Relaxed surfaces of BIr36Zn36 (P3m1)

Miller indices refer to the conventional cell with roughly a = 8.3 Å, c = 16.7 Å. A slab's termination, or an adsorbate's site, needn't be the most stable one. Unless it was free, the lattice is the bulk crystal's, which may come from another functional.

A (10-10) slab (2 B, 72 Ir and 72 Zn atoms), relaxed in RPBE with the first 73 atoms held:
146
Lattice="8.4742 0 0 0 16.983 0 0 0 27.4964" pbc="T T F"
Zn 2.657 1.192 5.55
Zn 5.817 1.192 5.55
Zn 0 1.232 5.807
Zn 0 13.983 5.91
Zn 2.834 14.018 5.947
Zn 5.641 14.018 5.947
Zn 0 5.463 5.986
Zn 2.841 9.736 6.005
Zn 5.633 9.736 6.005
Zn 0 9.769 5.979
Zn 2.812 5.445 6.073
Zn 5.662 5.445 6.073
Ir 4.237 16.195 6.376
Ir 1.408 3.317 6.488
Ir 7.066 3.317 6.488
Ir 1.396 7.625 6.485
Ir 4.237 7.553 6.506
Ir 7.078 7.625 6.485
Ir 1.427 11.892 6.478
Ir 4.237 11.881 6.485
Ir 7.047 11.892 6.478
Ir 1.378 16.114 6.465
Ir 7.096 16.114 6.465
Ir 4.237 3.009 6.654
B 4.237 1.108 7.318
Ir 2.815 0.038 8.54
Ir 5.659 0.038 8.54
Ir 0 4.244 8.525
Ir 2.799 4.229 8.546
Ir 5.675 4.229 8.546
Ir 0 8.466 8.534
Ir 2.813 8.476 8.549
Ir 5.661 8.476 8.549
Ir 0 12.698 8.532
Ir 0 16.944 8.522
Ir 2.808 12.736 8.551
Ir 5.666 12.736 8.551
Zn 4.237 10.595 9.044
Zn 1.376 2.108 9.114
Zn 7.098 2.108 9.114
Zn 4.237 6.331 9.073
Zn 1.408 6.353 9.136
Zn 7.067 6.353 9.136
Zn 1.406 10.586 9.143
Zn 7.068 10.586 9.143
Zn 1.4 14.827 9.137
Zn 7.074 14.827 9.137
Zn 4.237 14.876 9.063
Zn 4.237 2.212 9.417
Ir 1.417 0.007 10.915
Ir 7.058 0.007 10.915
Ir 1.405 4.271 10.909
Ir 4.237 4.302 10.938
Ir 7.069 4.271 10.909
Ir 1.455 8.512 10.937
Ir 4.237 8.517 10.855
Ir 7.019 8.512 10.937
Ir 1.468 12.724 10.945
Ir 4.237 12.742 10.854
Ir 7.006 12.724 10.945
Ir 4.237 0.019 10.98
Zn 0 2.162 11.704
Zn 2.811 2.161 11.721
Zn 5.663 2.161 11.721
Zn 0 6.392 11.713
Zn 2.833 6.412 11.733
Zn 5.641 6.412 11.733
Zn 0 10.625 11.697
Zn 2.858 10.62 11.748
Zn 5.616 10.62 11.748
Zn 0 14.817 11.676
Zn 2.834 14.85 11.734
Zn 5.64 14.85 11.734
Ir 2.882 0.016 13.337
Ir 5.592 0.016 13.337
Ir 2.84 4.301 13.346
Ir 5.634 4.301 13.346
Ir 0 8.511 13.335
Ir 0 12.745 13.346
Ir 0 16.941 13.266
Ir 0 4.298 13.353
Ir 2.803 8.518 13.368
Ir 5.671 8.518 13.368
Ir 2.805 12.744 13.373
Ir 5.669 12.744 13.373
Zn 1.525 2.217 14.109
Zn 6.949 2.217 14.109
Zn 4.237 2.155 14.185
Zn 1.413 6.395 14.162
Zn 4.237 6.415 14.166
Zn 7.061 6.395 14.162
Zn 1.402 10.629 14.162
Zn 4.237 10.619 14.158
Zn 7.072 10.629 14.162
Zn 4.237 14.845 14.176
Zn 1.431 14.872 14.16
Zn 7.043 14.872 14.16
B 0 0.988 14.992
Ir 4.237 0 15.831
Ir 1.411 4.294 15.818
Ir 4.237 4.261 15.81
Ir 7.063 4.294 15.818
Ir 1.425 8.51 15.811
Ir 4.237 8.504 15.813
Ir 7.05 8.51 15.811
Ir 1.426 12.741 15.816
Ir 4.237 12.722 15.808
Ir 7.048 12.741 15.816
Ir 1.494 16.938 15.883
Ir 6.98 16.938 15.883
Zn 2.849 2.15 16.637
Zn 5.625 2.15 16.637
Zn 0 6.397 16.606
Zn 2.829 6.381 16.599
Zn 5.645 6.381 16.599
Zn 0 10.63 16.591
Zn 2.831 10.623 16.602
Zn 5.643 10.623 16.602
Zn 2.864 14.827 16.64
Zn 5.61 14.827 16.64
Zn 0 14.864 16.638
Zn 0 2.201 16.753
Ir 2.83 0.008 18.222
Ir 5.645 0.008 18.222
Ir 0 4.294 18.21
Ir 2.826 4.262 18.191
Ir 5.649 4.262 18.191
Ir 0 8.513 18.173
Ir 2.825 8.503 18.18
Ir 5.649 8.503 18.18
Ir 0 12.741 18.183
Ir 2.821 12.731 18.2
Ir 5.653 12.731 18.2
Ir 0 0.007 18.276
Zn 1.419 6.398 19.044
Zn 4.237 6.384 19.043
Zn 7.055 6.398 19.044
Zn 1.412 10.616 19.038
Zn 7.062 10.616 19.038
Zn 1.421 2.149 19.086
Zn 4.237 2.148 19.079
Zn 7.053 2.149 19.086
Zn 4.237 10.615 19.05
Zn 1.416 14.855 19.062
Zn 4.237 14.851 19.081
Zn 7.058 14.855 19.062

A (10-10) slab (2 B, 72 Ir and 72 Zn atoms), relaxed in RPBE with the first 73 atoms held:
146
Lattice="8.4742 0 0 0 16.983 0 0 0 27.4964" pbc="T T F"
Zn 1.42 2.145 5.908
Zn 4.237 2.147 5.916
Zn 7.054 2.145 5.908
Zn 1.42 6.396 5.946
Zn 4.237 6.38 5.947
Zn 7.054 6.396 5.946
Zn 4.237 10.615 5.939
Zn 1.418 14.853 5.931
Zn 4.237 14.851 5.912
Zn 7.056 14.853 5.931
Zn 1.417 10.616 5.952
Zn 7.058 10.616 5.952
Ir 0 0.005 6.719
Ir 2.83 0.007 6.775
Ir 5.644 0.007 6.775
Ir 0 4.29 6.783
Ir 2.824 4.259 6.8
Ir 5.65 4.259 6.8
Ir 0 8.511 6.809
Ir 2.829 8.501 6.812
Ir 5.646 8.501 6.812
Ir 0 12.74 6.802
Ir 2.824 12.73 6.796
Ir 5.65 12.73 6.796
Zn 0 2.196 8.246
Zn 0 14.862 8.349
Zn 2.848 2.149 8.358
Zn 5.626 2.149 8.358
Zn 0 6.396 8.377
Zn 2.832 6.379 8.393
Zn 5.642 6.379 8.393
Zn 0 10.63 8.386
Zn 2.838 10.623 8.392
Zn 5.636 10.623 8.392
Zn 2.869 14.826 8.357
Zn 5.605 14.826 8.357
Ir 1.496 16.934 9.111
Ir 6.978 16.934 9.111
Ir 4.237 0.001 9.169
Ir 1.41 4.292 9.176
Ir 4.237 4.261 9.181
Ir 7.065 4.292 9.176
Ir 1.426 8.51 9.169
Ir 4.237 8.504 9.189
Ir 7.049 8.51 9.169
Ir 1.427 12.741 9.169
Ir 4.237 12.722 9.2
Ir 7.047 12.741 9.169
B 0 0.97 10.006
Zn 4.237 2.161 10.807
Zn 1.406 6.401 10.818
Zn 4.237 6.412 10.831
Zn 7.068 6.401 10.818
Zn 1.386 10.629 10.807
Zn 7.088 10.629 10.807
Zn 1.42 14.878 10.826
Zn 4.237 14.85 10.833
Zn 7.054 14.878 10.826
Zn 1.53 2.212 10.89
Zn 6.945 2.212 10.89
Zn 4.237 10.62 10.86
Ir 0 4.297 11.623
Ir 2.846 4.302 11.65
Ir 5.628 4.302 11.65
Ir 2.774 8.517 11.608
Ir 5.7 8.517 11.608
Ir 2.774 12.742 11.608
Ir 5.7 12.742 11.608
Ir 2.883 0.019 11.671
Ir 5.591 0.019 11.671
Ir 0 8.514 11.689
Ir 0 12.743 11.685
Ir 0 16.947 11.748
Zn 2.806 2.15 13.296
Zn 5.668 2.15 13.296
Zn 0 2.173 13.344
Zn 0 6.381 13.309
Zn 2.83 6.416 13.288
Zn 5.644 6.416 13.288
Zn 0 10.634 13.331
Zn 2.837 10.63 13.272
Zn 5.637 10.63 13.272
Zn 2.819 14.86 13.303
Zn 5.655 14.86 13.303
Zn 0 14.841 13.381
Ir 4.237 0.008 14.027
Ir 4.237 4.283 14.023
Ir 1.419 8.516 14.039
Ir 7.055 8.516 14.039
Ir 1.433 12.738 14.049
Ir 7.042 12.738 14.049
Ir 1.411 0.026 14.082
Ir 7.064 0.026 14.082
Ir 1.425 4.282 14.052
Ir 7.049 4.282 14.052
Ir 4.237 8.524 14.057
Ir 4.237 12.755 14.061
Zn 4.237 2.128 15.644
Zn 1.38 2.087 15.893
Zn 7.094 2.087 15.893
Zn 1.414 6.334 15.872
Zn 4.237 6.31 15.88
Zn 7.06 6.334 15.872
Zn 1.417 10.573 15.873
Zn 4.237 10.583 15.869
Zn 7.057 10.573 15.873
Zn 1.405 14.811 15.894
Zn 7.069 14.811 15.894
Zn 4.237 14.862 15.898
Ir 0 4.226 16.447
Ir 2.808 4.202 16.426
Ir 5.666 4.202 16.426
Ir 0 8.456 16.432
Ir 2.834 8.459 16.414
Ir 5.64 8.459 16.414
Ir 0 12.685 16.446
Ir 2.831 12.716 16.428
Ir 5.643 12.716 16.428
Ir 2.809 0.003 16.479
Ir 5.666 0.003 16.479
Ir 0 16.922 16.489
B 4.237 1.065 17.713
Ir 4.237 2.985 18.332
Ir 1.404 3.291 18.482
Ir 7.07 3.291 18.482
Ir 4.237 7.528 18.457
Ir 1.397 7.59 18.471
Ir 7.078 7.59 18.471
Ir 1.424 11.856 18.492
Ir 4.237 11.861 18.492
Ir 7.05 11.856 18.492
Ir 1.375 16.087 18.552
Ir 7.1 16.087 18.552
Ir 4.237 16.164 18.646
Zn 2.816 5.416 18.9
Zn 5.658 5.416 18.9
Zn 0 5.437 18.993
Zn 0 9.733 18.999
Zn 2.841 9.706 18.957
Zn 5.633 9.706 18.957
Zn 2.826 13.984 19.041
Zn 5.648 13.984 19.041
Zn 0 13.945 19.079
Zn 0 1.216 19.194
Zn 2.652 1.175 19.449
Zn 5.823 1.175 19.449

A (10-10) slab with Cl added as an adsorbate (2 B, 1 Cl, 72 Ir and 72 Zn atoms), relaxed in RPBE with the first 73 atoms held:
147
Lattice="8.4742 0 0 0 16.983 0 0 0 27.4964" pbc="T T F"
Zn 1.42 2.145 5.908
Zn 4.237 2.147 5.916
Zn 7.054 2.145 5.908
Zn 1.42 6.396 5.946
Zn 4.237 6.38 5.947
Zn 7.054 6.396 5.946
Zn 4.237 10.615 5.939
Zn 1.418 14.853 5.931
Zn 4.237 14.851 5.912
Zn 7.056 14.853 5.931
Zn 1.417 10.616 5.952
Zn 7.058 10.616 5.952
Ir 0 0.005 6.719
Ir 2.83 0.007 6.775
Ir 5.644 0.007 6.775
Ir 0 4.29 6.783
Ir 2.824 4.259 6.8
Ir 5.65 4.259 6.8
Ir 0 8.511 6.809
Ir 2.829 8.501 6.812
Ir 5.646 8.501 6.812
Ir 0 12.74 6.802
Ir 2.824 12.73 6.796
Ir 5.65 12.73 6.796
Zn 0 2.196 8.246
Zn 0 14.862 8.349
Zn 2.848 2.149 8.358
Zn 5.626 2.149 8.358
Zn 0 6.396 8.377
Zn 2.832 6.379 8.393
Zn 5.642 6.379 8.393
Zn 0 10.63 8.386
Zn 2.838 10.623 8.392
Zn 5.636 10.623 8.392
Zn 2.869 14.826 8.357
Zn 5.605 14.826 8.357
Ir 1.496 16.934 9.111
Ir 6.978 16.934 9.111
Ir 4.237 0.001 9.169
Ir 1.41 4.292 9.176
Ir 4.237 4.261 9.181
Ir 7.065 4.292 9.176
Ir 1.426 8.51 9.169
Ir 4.237 8.504 9.189
Ir 7.049 8.51 9.169
Ir 1.427 12.741 9.169
Ir 4.237 12.722 9.2
Ir 7.047 12.741 9.169
B 0 0.97 10.006
Zn 4.237 2.161 10.807
Zn 1.406 6.401 10.818
Zn 4.237 6.412 10.831
Zn 7.068 6.401 10.818
Zn 1.386 10.629 10.807
Zn 7.088 10.629 10.807
Zn 1.42 14.878 10.826
Zn 4.237 14.85 10.833
Zn 7.054 14.878 10.826
Zn 1.53 2.212 10.89
Zn 6.945 2.212 10.89
Zn 4.237 10.62 10.86
Ir 0 4.297 11.623
Ir 2.846 4.302 11.65
Ir 5.628 4.302 11.65
Ir 2.774 8.517 11.608
Ir 5.7 8.517 11.608
Ir 2.774 12.742 11.608
Ir 5.7 12.742 11.608
Ir 2.883 0.019 11.671
Ir 5.591 0.019 11.671
Ir 0 8.514 11.689
Ir 0 12.743 11.685
Ir 0 16.947 11.748
Zn 2.802 2.143 13.3
Zn 5.673 2.143 13.3
Zn 0 6.382 13.311
Zn 2.829 6.422 13.292
Zn 5.645 6.422 13.292
Zn 0 10.631 13.333
Zn 2.842 10.624 13.28
Zn 5.632 10.624 13.28
Zn 2.822 14.858 13.315
Zn 5.652 14.858 13.315
Zn 0 2.16 13.35
Zn 0 14.843 13.389
Ir 4.237 0.008 14.012
Ir 1.427 4.276 14.031
Ir 4.237 4.277 13.999
Ir 7.047 4.276 14.031
Ir 1.419 8.513 14.047
Ir 7.055 8.513 14.047
Ir 1.438 12.735 14.034
Ir 7.036 12.735 14.034
Ir 1.418 0.021 14.082
Ir 7.056 0.021 14.082
Ir 4.237 8.519 14.07
Ir 4.237 12.753 14.066
Zn 4.237 2.115 15.63
Zn 1.421 6.343 15.844
Zn 4.237 6.329 15.844
Zn 7.053 6.343 15.844
Zn 1.424 10.553 15.843
Zn 7.05 10.553 15.843
Zn 1.38 2.077 15.887
Zn 7.094 2.077 15.887
Zn 4.237 10.552 15.884
Zn 1.401 14.8 15.895
Zn 7.073 14.8 15.895
Zn 4.237 14.861 15.928
Ir 0 4.231 16.406
Ir 2.812 4.211 16.394
Ir 5.662 4.211 16.394
Ir 2.821 12.698 16.411
Ir 5.653 12.698 16.411
Ir 0 8.434 16.452
Ir 2.821 8.433 16.492
Ir 5.653 8.433 16.492
Ir 0 12.655 16.458
Ir 0 16.905 16.502
Ir 2.797 16.979 16.494
Ir 5.678 16.979 16.494
B 4.237 1.088 17.687
Ir 4.237 3.007 18.302
Ir 1.426 3.31 18.453
Ir 7.048 3.31 18.453
Ir 1.469 12.001 18.529
Ir 4.237 12.007 18.523
Ir 7.005 12.001 18.529
Ir 4.237 7.609 18.551
Ir 1.405 7.695 18.574
Ir 7.069 7.695 18.574
Ir 1.373 16.173 18.593
Ir 7.101 16.173 18.593
Zn 0 9.921 18.747
Ir 4.237 16.241 18.695
Zn 0 5.432 18.803
Zn 2.828 5.46 18.825
Zn 5.646 5.46 18.825
Zn 2.861 9.834 18.96
Zn 5.613 9.834 18.96
Zn 0 14.043 19.136
Zn 2.83 14.104 19.163
Zn 5.644 14.104 19.163
Zn 0 1.289 19.279
Zn 2.67 1.242 19.503
Zn 5.805 1.242 19.503
Cl 0 7.352 20.673

A (10-10) slab with Cl added as an adsorbate (2 B, 1 Cl, 72 Ir and 72 Zn atoms), relaxed in RPBE with the first 73 atoms held:
147
Lattice="8.4742 0 0 0 16.983 0 0 0 27.4964" pbc="T T F"
Zn 1.42 2.145 5.908
Zn 4.237 2.147 5.916
Zn 7.054 2.145 5.908
Zn 1.42 6.396 5.946
Zn 4.237 6.38 5.947
Zn 7.054 6.396 5.946
Zn 4.237 10.615 5.939
Zn 1.418 14.853 5.931
Zn 4.237 14.851 5.912
Zn 7.056 14.853 5.931
Zn 1.417 10.616 5.952
Zn 7.058 10.616 5.952
Ir 0 0.005 6.719
Ir 2.83 0.007 6.775
Ir 5.644 0.007 6.775
Ir 0 4.29 6.783
Ir 2.824 4.259 6.8
Ir 5.65 4.259 6.8
Ir 0 8.511 6.809
Ir 2.829 8.501 6.812
Ir 5.646 8.501 6.812
Ir 0 12.74 6.802
Ir 2.824 12.73 6.796
Ir 5.65 12.73 6.796
Zn 0 2.196 8.246
Zn 0 14.862 8.349
Zn 2.848 2.149 8.358
Zn 5.626 2.149 8.358
Zn 0 6.396 8.377
Zn 2.832 6.379 8.393
Zn 5.642 6.379 8.393
Zn 0 10.63 8.386
Zn 2.838 10.623 8.392
Zn 5.636 10.623 8.392
Zn 2.869 14.826 8.357
Zn 5.605 14.826 8.357
Ir 1.496 16.934 9.111
Ir 6.978 16.934 9.111
Ir 4.237 0.001 9.169
Ir 1.41 4.292 9.176
Ir 4.237 4.261 9.181
Ir 7.065 4.292 9.176
Ir 1.426 8.51 9.169
Ir 4.237 8.504 9.189
Ir 7.049 8.51 9.169
Ir 1.427 12.741 9.169
Ir 4.237 12.722 9.2
Ir 7.047 12.741 9.169
B 0 0.97 10.006
Zn 4.237 2.161 10.807
Zn 1.406 6.401 10.818
Zn 4.237 6.412 10.831
Zn 7.068 6.401 10.818
Zn 1.386 10.629 10.807
Zn 7.088 10.629 10.807
Zn 1.42 14.878 10.826
Zn 4.237 14.85 10.833
Zn 7.054 14.878 10.826
Zn 1.53 2.212 10.89
Zn 6.945 2.212 10.89
Zn 4.237 10.62 10.86
Ir 0 4.297 11.623
Ir 2.846 4.302 11.65
Ir 5.628 4.302 11.65
Ir 2.774 8.517 11.608
Ir 5.7 8.517 11.608
Ir 2.774 12.742 11.608
Ir 5.7 12.742 11.608
Ir 2.883 0.019 11.671
Ir 5.591 0.019 11.671
Ir 0 8.514 11.689
Ir 0 12.743 11.685
Ir 0 16.947 11.748
Zn 2.796 2.138 13.316
Zn 5.678 2.138 13.316
Zn 0 6.374 13.31
Zn 2.831 6.408 13.296
Zn 5.643 6.408 13.296
Zn 0 10.624 13.333
Zn 2.837 10.618 13.277
Zn 5.638 10.618 13.277
Zn 2.815 14.864 13.293
Zn 5.66 14.864 13.293
Zn 0 2.157 13.372
Zn 0 14.846 13.368
Ir 4.237 0.009 14.017
Ir 1.427 4.274 14.041
Ir 4.237 4.261 14.012
Ir 7.047 4.274 14.041
Ir 1.42 8.507 14.032
Ir 7.054 8.507 14.032
Ir 1.432 12.73 14.022
Ir 4.237 12.743 14.031
Ir 7.042 12.73 14.022
Ir 1.412 0.017 14.114
Ir 7.062 0.017 14.114
Ir 4.237 8.513 14.058
Zn 4.237 2.082 15.673
Zn 1.409 14.812 15.822
Zn 7.066 14.812 15.822
Zn 4.237 14.876 15.793
Zn 1.387 2.039 15.948
Zn 7.087 2.039 15.948
Zn 1.412 6.335 15.869
Zn 4.237 6.305 15.887
Zn 7.062 6.335 15.869
Zn 1.418 10.573 15.865
Zn 4.237 10.584 15.86
Zn 7.056 10.573 15.865
Ir 0 4.217 16.412
Ir 2.803 4.195 16.401
Ir 5.671 4.195 16.401
Ir 0 8.459 16.433
Ir 2.835 8.46 16.408
Ir 5.639 8.46 16.408
Ir 0 12.69 16.416
Ir 2.834 12.726 16.392
Ir 5.64 12.726 16.392
Ir 0 16.862 16.555
Ir 2.824 16.934 16.583
Ir 5.65 16.934 16.583
B 4.237 1.057 17.763
Ir 4.237 3.005 18.313
Ir 1.389 3.348 18.476
Ir 7.085 3.348 18.476
Ir 1.401 7.637 18.479
Ir 4.237 7.566 18.463
Ir 7.073 7.637 18.479
Ir 1.41 11.91 18.473
Ir 4.237 11.928 18.471
Ir 7.064 11.91 18.473
Ir 1.316 16.241 18.668
Ir 7.159 16.241 18.668
Zn 2.793 14.099 18.771
Zn 5.681 14.099 18.771
Zn 2.82 5.449 18.869
Zn 5.655 5.449 18.869
Zn 2.846 9.765 18.919
Zn 5.628 9.765 18.919
Ir 4.237 16.307 18.932
Zn 0 5.492 18.984
Zn 0 9.78 18.985
Zn 0 14.012 19.074
Zn 2.623 1.344 19.531
Zn 5.851 1.344 19.531
Zn 0 1.377 19.477
Cl 4.237 15.648 21.212

A (10-10) slab with OH added as an adsorbate (2 B, 1 H, 72 Ir, 1 O and 72 Zn atoms), relaxed in RPBE with the first 73 atoms held:
148
Lattice="8.4742 0 0 0 16.983 0 0 0 27.4964" pbc="T T F"
Zn 2.657 1.192 5.55
Zn 5.817 1.192 5.55
Zn 0 1.232 5.807
Zn 0 13.983 5.91
Zn 2.834 14.018 5.947
Zn 5.641 14.018 5.947
Zn 0 5.463 5.986
Zn 2.841 9.736 6.005
Zn 5.633 9.736 6.005
Zn 0 9.769 5.979
Zn 2.812 5.445 6.073
Zn 5.662 5.445 6.073
Ir 4.237 16.195 6.376
Ir 1.408 3.317 6.488
Ir 7.066 3.317 6.488
Ir 1.396 7.625 6.485
Ir 4.237 7.553 6.506
Ir 7.078 7.625 6.485
Ir 1.427 11.892 6.478
Ir 4.237 11.881 6.485
Ir 7.047 11.892 6.478
Ir 1.378 16.114 6.465
Ir 7.096 16.114 6.465
Ir 4.237 3.009 6.654
B 4.237 1.108 7.318
Ir 2.815 0.038 8.54
Ir 5.659 0.038 8.54
Ir 0 4.244 8.525
Ir 2.799 4.229 8.546
Ir 5.675 4.229 8.546
Ir 0 8.466 8.534
Ir 2.813 8.476 8.549
Ir 5.661 8.476 8.549
Ir 0 12.698 8.532
Ir 0 16.944 8.522
Ir 2.808 12.736 8.551
Ir 5.666 12.736 8.551
Zn 4.237 10.595 9.044
Zn 1.376 2.108 9.114
Zn 7.098 2.108 9.114
Zn 4.237 6.331 9.073
Zn 1.408 6.353 9.136
Zn 7.067 6.353 9.136
Zn 1.406 10.586 9.143
Zn 7.068 10.586 9.143
Zn 1.4 14.827 9.137
Zn 7.074 14.827 9.137
Zn 4.237 14.876 9.063
Zn 4.237 2.212 9.417
Ir 1.417 0.007 10.915
Ir 7.058 0.007 10.915
Ir 1.405 4.271 10.909
Ir 4.237 4.302 10.938
Ir 7.069 4.271 10.909
Ir 1.455 8.512 10.937
Ir 4.237 8.517 10.855
Ir 7.019 8.512 10.937
Ir 1.468 12.724 10.945
Ir 4.237 12.742 10.854
Ir 7.006 12.724 10.945
Ir 4.237 0.019 10.98
Zn 0 2.162 11.704
Zn 2.811 2.161 11.721
Zn 5.663 2.161 11.721
Zn 0 6.392 11.713
Zn 2.833 6.412 11.733
Zn 5.641 6.412 11.733
Zn 0 10.625 11.697
Zn 2.858 10.62 11.748
Zn 5.616 10.62 11.748
Zn 0 14.817 11.676
Zn 2.834 14.85 11.734
Zn 5.64 14.85 11.734
Ir 2.893 0.016 13.329
Ir 5.581 0.016 13.329
Ir 2.856 4.294 13.338
Ir 5.618 4.294 13.338
Ir 0 8.504 13.332
Ir 0 12.748 13.345
Ir 0 16.959 13.283
Ir 0 4.289 13.352
Ir 2.789 8.516 13.369
Ir 5.685 8.516 13.369
Ir 2.79 12.746 13.374
Ir 5.684 12.746 13.374
Zn 1.529 2.215 14.118
Zn 6.945 2.215 14.118
Zn 4.237 2.146 14.2
Zn 1.413 6.377 14.161
Zn 4.237 6.416 14.167
Zn 7.061 6.377 14.161
Zn 1.393 10.627 14.16
Zn 4.237 10.618 14.154
Zn 7.081 10.627 14.16
Zn 4.237 14.838 14.181
Zn 1.426 14.887 14.163
Zn 7.048 14.887 14.163
B 0 1.006 15.025
Ir 4.237 0 15.819
Ir 4.237 4.244 15.792
Ir 1.397 4.274 15.829
Ir 7.077 4.274 15.829
Ir 1.446 8.506 15.803
Ir 4.237 8.493 15.81
Ir 7.028 8.506 15.803
Ir 1.447 12.738 15.812
Ir 4.237 12.721 15.805
Ir 7.027 12.738 15.812
Ir 1.496 16.951 15.901
Ir 6.979 16.951 15.901
Zn 0 6.429 16.568
Zn 2.831 6.358 16.604
Zn 5.643 6.358 16.604
Zn 0 10.624 16.574
Zn 2.832 10.616 16.604
Zn 5.643 10.616 16.604
Zn 0 14.824 16.612
Zn 2.846 2.143 16.679
Zn 5.628 2.143 16.679
Zn 2.867 14.832 16.654
Zn 5.607 14.832 16.654
Zn 0 2.164 16.894
Ir 2.79 0.004 18.242
Ir 5.684 0.004 18.242
Ir 2.78 4.248 18.201
Ir 5.694 4.248 18.201
Ir 0 4.374 18.164
Ir 0 8.517 18.172
Ir 2.835 8.493 18.175
Ir 5.64 8.493 18.175
Ir 0 12.712 18.185
Ir 2.834 12.717 18.197
Ir 5.64 12.717 18.197
Ir 0 16.862 18.241
Zn 4.237 6.34 19.04
Zn 1.414 10.605 19.039
Zn 7.06 10.605 19.039
Zn 4.237 2.145 19.082
Zn 1.423 6.425 19.065
Zn 7.051 6.425 19.065
Zn 4.237 10.6 19.066
Zn 1.427 14.795 19.086
Zn 7.048 14.795 19.086
Zn 4.237 14.869 19.088
Zn 1.469 2.178 19.326
Zn 7.005 2.178 19.326
O 0 2.012 20.727
H 0 1.116 21.108

A (10-10) slab with OH added as an adsorbate (2 B, 1 H, 72 Ir, 1 O and 72 Zn atoms), relaxed in RPBE with the first 73 atoms held:
148
Lattice="8.4742 0 0 0 16.983 0 0 0 27.4964" pbc="T T F"
Zn 1.42 2.145 5.908
Zn 4.237 2.147 5.916
Zn 7.054 2.145 5.908
Zn 1.42 6.396 5.946
Zn 4.237 6.38 5.947
Zn 7.054 6.396 5.946
Zn 4.237 10.615 5.939
Zn 1.418 14.853 5.931
Zn 4.237 14.851 5.912
Zn 7.056 14.853 5.931
Zn 1.417 10.616 5.952
Zn 7.058 10.616 5.952
Ir 0 0.005 6.719
Ir 2.83 0.007 6.775
Ir 5.644 0.007 6.775
Ir 0 4.29 6.783
Ir 2.824 4.259 6.8
Ir 5.65 4.259 6.8
Ir 0 8.511 6.809
Ir 2.829 8.501 6.812
Ir 5.646 8.501 6.812
Ir 0 12.74 6.802
Ir 2.824 12.73 6.796
Ir 5.65 12.73 6.796
Zn 0 2.196 8.246
Zn 0 14.862 8.349
Zn 2.848 2.149 8.358
Zn 5.626 2.149 8.358
Zn 0 6.396 8.377
Zn 2.832 6.379 8.393
Zn 5.642 6.379 8.393
Zn 0 10.63 8.386
Zn 2.838 10.623 8.392
Zn 5.636 10.623 8.392
Zn 2.869 14.826 8.357
Zn 5.605 14.826 8.357
Ir 1.496 16.934 9.111
Ir 6.978 16.934 9.111
Ir 4.237 0.001 9.169
Ir 1.41 4.292 9.176
Ir 4.237 4.261 9.181
Ir 7.065 4.292 9.176
Ir 1.426 8.51 9.169
Ir 4.237 8.504 9.189
Ir 7.049 8.51 9.169
Ir 1.427 12.741 9.169
Ir 4.237 12.722 9.2
Ir 7.047 12.741 9.169
B 0 0.97 10.006
Zn 4.237 2.161 10.807
Zn 1.406 6.401 10.818
Zn 4.237 6.412 10.831
Zn 7.068 6.401 10.818
Zn 1.386 10.629 10.807
Zn 7.088 10.629 10.807
Zn 1.42 14.878 10.826
Zn 4.237 14.85 10.833
Zn 7.054 14.878 10.826
Zn 1.53 2.212 10.89
Zn 6.945 2.212 10.89
Zn 4.237 10.62 10.86
Ir 0 4.297 11.623
Ir 2.846 4.302 11.65
Ir 5.628 4.302 11.65
Ir 2.774 8.517 11.608
Ir 5.7 8.517 11.608
Ir 2.774 12.742 11.608
Ir 5.7 12.742 11.608
Ir 2.883 0.019 11.671
Ir 5.591 0.019 11.671
Ir 0 8.514 11.689
Ir 0 12.743 11.685
Ir 0 16.947 11.748
Zn 5.667 2.143 13.299
Zn -0.001 2.177 13.346
Zn 2.804 2.152 13.302
Zn 0 6.37 13.313
Zn 2.834 6.411 13.298
Zn 5.643 6.421 13.296
Zn -0.001 10.632 13.335
Zn 2.84 10.626 13.279
Zn 5.638 10.628 13.28
Zn 2.822 14.857 13.311
Zn 5.653 14.857 13.313
Zn 8.471 14.839 13.388
Ir 4.236 0.008 14.014
Ir 4.25 4.282 14.023
Ir 7.029 4.283 14.046
Ir 1.421 8.507 14.027
Ir 7.058 8.51 14.031
Ir 1.437 12.734 14.036
Ir 7.039 12.737 14.043
Ir 1.412 0.018 14.067
Ir 7.06 0.022 14.07
Ir 1.431 4.278 14.059
Ir 4.239 8.522 14.06
Ir 4.237 12.752 14.063
Zn 4.23 2.13 15.642
Zn 1.378 2.068 15.875
Zn 7.108 2.09 15.864
Zn 1.414 6.322 15.855
Zn 4.23 6.279 15.908
Zn 7.086 6.308 15.88
Zn 1.419 10.562 15.86
Zn 4.238 10.567 15.879
Zn 7.061 10.556 15.87
Zn 1.404 14.786 15.879
Zn 7.051 14.8 15.909
Zn 4.241 14.851 15.92
Ir 5.691 4.196 16.426
Ir 0.007 8.441 16.429
Ir 2.838 8.441 16.413
Ir 5.645 8.438 16.402
Ir 2.835 12.699 16.427
Ir 5.646 12.691 16.429
Ir 8.468 12.665 16.447
Ir 5.651 0.018 16.467
Ir 0.048 4.191 16.515
Ir 2.766 4.166 16.456
Ir 0 16.906 16.454
Ir 2.801 16.97 16.464
B 4.166 1.059 17.718
Ir 4.285 2.975 18.307
Ir 7.018 3.317 18.506
Ir 1.395 7.615 18.48
Ir 4.254 7.574 18.468
Ir 7.084 7.618 18.477
Ir 1.428 11.874 18.497
Ir 4.226 11.873 18.503
Ir 7.059 11.879 18.505
Ir 7.086 16.018 18.502
Ir 1.376 16.073 18.526
Ir 1.464 3.32 18.595
Ir 4.235 16.157 18.644
Zn 8.43 1.203 18.886
Zn 2.858 5.474 18.854
Zn 5.66 5.466 18.91
Zn 5.647 9.74 18.944
Zn 0.001 5.461 18.981
Zn 2.837 9.724 18.964
Zn 0.003 9.757 18.996
Zn 0.014 13.944 19.141
Zn 2.826 13.988 19.084
Zn 5.632 13.971 19.086
Zn 5.84 1.128 19.413
Zn 2.721 0.98 19.705
O 1.843 2.512 20.643
H 2.5 3.107 21.042
